Relaxed point defects in Ag2SiSe3 (P1)

Each is one defect in a periodic cell, named by the atoms that it adds and removes. Nearby atoms may have rearranged, and its site needn't be the most stable one. Unless it was free, the lattice is the bulk crystal's, which may come from another functional.

One interstitial H atom (Ag16HSe24Si8, charge +1), loosely relaxed in r2SCAN+rVV10:
49
Lattice="-4.0159 6.0135 6.6898 -4.4783 -5.9013 6.7122 9.1017 -5.8949 6.7374" pbc="T T T"
Ag -0.499 -2.682 3.957
Se -2.74 0.37 4.522
Se 3.783 -3.969 5.046
Se -2.838 -3.878 5.086
Se 1.204 -1.679 5.69
Ag -1.324 -1.147 6.24
Ag 2.593 -4.723 7.29
Ag -0.384 1.536 7.427
Ag -3.998 -4.258 7.528
Se 0.057 -4.279 7.714
Se -3.005 1.708 7.674
Se 6.935 -4.152 7.826
Se -2.582 -1.997 8.372
Se 4.33 -1.88 8.453
Se -2.823 -6.316 8.923
Se 4.021 -6.334 8.866
Se 0.944 -0.398 8.895
Si -3.614 -0.065 8.905
Si -0.502 -6.059 8.976
Si 6.335 -5.991 8.975
Si 3.212 0.087 9.019
Ag 1.407 -3.234 9.661
Ag -1.757 2.815 9.718
Ag -5.442 -3.228 9.951
Ag 2.201 -8.596 10.251
Ag -1.277 -2.633 10.527
Ag 5.354 -2.735 10.89
Si 4.033 -5.814 11.144
Si -5.852 0.232 11.111
Si -2.678 -5.785 11.194
Si 0.931 0.178 11.184
Se -3.53 0.458 11.177
Se -0.353 -5.533 11.251
Se 3.236 0.595 11.286
Se 3.02 -3.839 11.59
Se -3.675 -3.85 11.778
Se -6.407 -1.589 12.307
Se 3.405 -7.56 12.387
Se 0.317 -1.637 12.353
Ag 0.741 -7.69 12.476
Ag -2.328 -1.351 12.818
Ag 4.689 -0.924 13.006
Ag 2.077 -4.096 14.025
Se -0.618 -4.095 14.48
Se -3.508 -1.981 15.081
Se 3.433 -1.867 15.112
H 1.172 -7.083 15.204
Se 3.145 -6.088 15.555
Ag 0.912 -3.117 16.398

One interstitial H atom (Ag16HSe24Si8, charge -1), relaxed in r2SCAN+rVV10:
49
Lattice="-4.0159 6.0135 6.6898 -4.4783 -5.9013 6.7122 9.1017 -5.8949 6.7374" pbc="T T T"
H -0.474 -0.062 3.479
Ag -0.422 -2.911 3.854
Si 0.886 0.121 4.039
Se -2.67 0.289 4.595
Se -2.903 -3.901 4.972
Se 3.946 -3.878 4.998
Se 1.221 -1.585 5.474
Ag -1.325 -1.512 6.202
Ag -0.299 1.736 7.379
Ag 2.871 -4.302 7.454
Ag -4.008 -4.172 7.458
Se 0.242 -4.221 7.668
Se -2.965 1.715 7.739
Se 6.925 -4.266 7.83
Se 4.214 -1.944 8.304
Se -2.484 -2 8.482
Se -2.687 -6.211 8.665
Se 0.82 -0.312 8.824
Si -3.575 -0.081 8.938
Si 3.138 -0.047 8.882
Se 4.029 -6.311 8.96
Si 6.362 -6.071 9.047
Si -0.396 -5.942 9.004
Ag -1.676 2.863 9.736
Ag -5.433 -3.044 9.811
Ag 1.44 -3.432 9.9
Ag 5.376 -2.547 10.543
Ag 1.796 -8.527 10.642
Ag -1.29 -2.803 10.772
Si -5.892 0.183 11.102
Si 0.928 0.211 11.096
Si 4.125 -5.794 11.238
Se -0.343 -5.412 11.18
Se -3.559 0.441 11.22
Se 3.247 0.495 11.161
Se -3.69 -3.724 11.678
Se 3.204 -3.81 11.778
Se -6.538 -1.62 12.274
Se 3.475 -7.582 12.432
Se 0.399 -1.547 12.369
Ag 0.959 -6.903 12.883
Ag 4.513 -1.088 12.924
Ag -2.1 -1.036 12.976
Ag 1.927 -4.242 14.123
Se -0.712 -4.154 14.403
Se 3.37 -1.973 15.108
Se -3.409 -1.887 15.082
Se 3.189 -6.228 15.562
Ag 0.558 -3.074 16.444

One interstitial H atom (Ag16HSe24Si8, atomic moments summing to 0.6 μB), relaxed in r2SCAN+rVV10:
49
Lattice="-4.0159 6.0135 6.6898 -4.4783 -5.9013 6.7122 9.1017 -5.8949 6.7374" pbc="T T T"
Ag -0.386 -2.799 3.914
Se -2.73 0.373 4.524
Se 3.816 -3.911 5.045
Se -2.864 -3.894 5.051
Se 1.199 -1.638 5.684
Ag -1.358 -1.246 6.14
Ag -0.281 1.608 7.332
Ag 2.703 -4.597 7.352
Ag -3.986 -4.24 7.516
Se -2.904 1.739 7.635
Se 0.12 -4.304 7.685
Se 6.933 -4.253 7.79
Se -2.452 -2.028 8.383
Se 4.097 -2.033 8.41
Si -3.514 -0.086 8.798
Se 4.016 -6.369 8.9
Se -2.789 -6.318 8.884
Se 0.823 -0.328 8.894
Si 3.146 -0.054 8.934
Si -0.464 -6.052 8.959
Si 6.334 -6.058 8.992
Ag 1.515 -3.11 9.559
Ag -1.646 2.78 9.674
Ag -5.477 -3.169 9.874
Ag 2.087 -8.6 10.382
Ag -1.222 -2.695 10.608
Ag 5.267 -2.653 10.757
Si -2.683 -5.774 11.148
Si -5.908 0.192 11.082
Se -3.585 0.455 11.082
Si 4.037 -5.816 11.172
Se -0.355 -5.526 11.234
Si 0.908 0.212 11.166
Se 3.22 0.529 11.208
Se 2.998 -3.872 11.63
Se -3.665 -3.81 11.668
Se -6.482 -1.617 12.294
Se 3.424 -7.577 12.407
Se 0.332 -1.579 12.392
Ag 0.767 -7.565 12.7
Ag -2.275 -1.16 12.836
Ag 4.61 -0.958 13.009
Ag 2.013 -4.174 14.051
Se -0.684 -4.177 14.442
Se -3.444 -1.964 15.075
Se 3.422 -1.948 15.14
Se 2.904 -6.247 15.572
H 1.437 -6.668 15.906
Ag 0.781 -3.179 16.408
